Relaxed crystal structures

Ti6Ni16Si7 (Fm-3m), relaxed in r2SCAN:
{"group": "Fm-3m", "cell": {"a": 11.086}, "sites": [["Ti", "24e", 0.2978, 0, 0], ["Ni", "32f", 0.1178, 0.1178, 0.1178], ["Ni", "32f", 0.3339, 0.3339, 0.3339], ["Si", "4a", 0, 0, 0], ["Si", "24d", 0, 0.25, 0.25]]}

Au2TiAl (Fm-3m), relaxed in PBEsol:
{"group": "Fm-3m", "cell": {"a": 6.377}, "sites": [["Au", "8c", 0.25, 0.25, 0.25], ["Ti", "4a", 0, 0, 0], ["Al", "4b", 0.5, 0.5, 0.5]]}

Ti3Ni20B6 (Fm-3m), relaxed in r2SCAN:
{"group": "Fm-3m", "cell": {"a": 10.429}, "sites": [["Ti", "4a", 0, 0, 0], ["Ti", "8c", 0.25, 0.25, 0.25], ["Ni", "32f", 0.3829, 0.3829, 0.3829], ["Ni", "48h", 0, 0.1709, 0.1709], ["B", "24e", 0.2681, 0, 0]]}

Ti6Rh7Ga16 (Fm-3m), relaxed in r2SCAN:
{"group": "Fm-3m", "cell": {"a": 12.072}, "sites": [["Ti", "24e", 0.3112, 0, 0], ["Rh", "4a", 0, 0, 0], ["Rh", "24d", 0, 0.25, 0.25], ["Ga", "32f", 0.1226, 0.1226, 0.1226], ["Ga", "32f", 0.3494, 0.3494, 0.3494]]}

Ti6Pd7Al16 (Fm-3m), relaxed in r2SCAN:
{"group": "Fm-3m", "cell": {"a": 12.151}, "sites": [["Ti", "24e", 0.3252, 0, 0], ["Pd", "4a", 0, 0, 0], ["Pd", "24d", 0, 0.25, 0.25], ["Al", "32f", 0.1203, 0.1203, 0.1203], ["Al", "32f", 0.338, 0.338, 0.338]]}

Ni2TiGa (Fm-3m), relaxed in r2SCAN:
{"group": "Fm-3m", "cell": {"a": 5.833}, "sites": [["Ni", "8c", 0.25, 0.25, 0.25], ["Ti", "4a", 0, 0, 0], ["Ga", "4b", 0.5, 0.5, 0.5]]}
